Relaxed crystal structures

SiAs2Te4 (P42/m), relaxed in r2SCAN+rVV10:
{"group": "P4_2/m", "cell": {"a": 5.893, "c": 13.673}, "sites": [["Si", "2e", 0, 0, 0.25], ["As", "4j", -0.042, 0.2026, 0], ["Te", "8k", 0.2514, 0.2471, 0.1441]]}

SiAs2Se4 (P42/m), relaxed in r2SCAN+rVV10:
{"group": "P4_2/m", "cell": {"a": 5.76, "c": 12.294}, "sites": [["Si", "2e", 0, 0, 0.25], ["As", "4j", -0.0361, 0.2907, 0], ["Se", "8k", 0.2361, 0.2301, 0.1464]]}

Sb2SiSe4 (P42/m), relaxed in r2SCAN+rVV10:
{"group": "P4_2/m", "cell": {"a": 6.28, "c": 12.625}, "sites": [["Si", "2e", 0, 0, 0.25], ["Sb", "4j", -0.0651, 0.2848, 0], ["Se", "8k", 0.2106, 0.2168, 0.1499]]}

SiAs2Te4 (P42/m), relaxed in r2SCAN+rVV10:
{"group": "P4_2/m", "cell": {"a": 5.969, "c": 13.446}, "sites": [["Si", "2e", 0, 0, 0.25], ["As", "4j", -0.0288, 0.2963, 0], ["Te", "8k", 0.2571, 0.2386, 0.1453]]}

PbBi2O4 (C2/m), relaxed in r2SCAN+rVV10:
{"group": "C2/m", "cell": {"a": 5.58, "b": 16.818, "c": 8.728, "beta": 112.41}, "sites": [["Pb", "2a", 0, 0, 0], ["Pb", "4i", 0.3124, 0, 0.664], ["Bi", "4g", 0, 0.3494, 0], ["Bi", "8j", 0.1904, 0.1731, 0.3261], ["O", "4h", 0, 0.1978, 0.5], ["O", "4h", 0, 0.3951, 0.5], ["O", "8j", 0.1238, 0.4118, 0.8378], ["O", "8j", 0.1282, 0.0986, 0.8078]]}

GeAs2Te4 (P42/m), relaxed in r2SCAN+rVV10:
{"group": "P4_2/m", "cell": {"a": 5.956, "c": 13.613}, "sites": [["Ge", "2e", 0, 0, 0.25], ["As", "4j", -0.0209, 0.2947, 0], ["Te", "8k", 0.2654, 0.2464, 0.1435]]}

GeAs2Se4 (P42/m), relaxed in r2SCAN+rVV10:
{"group": "P4_2/m", "cell": {"a": 5.713, "c": 12.542}, "sites": [["Ge", "2e", 0, 0, 0.25], ["As", "4j", -0.0253, 0.2871, 0], ["Se", "8k", 0.2483, 0.2385, 0.1439]]}
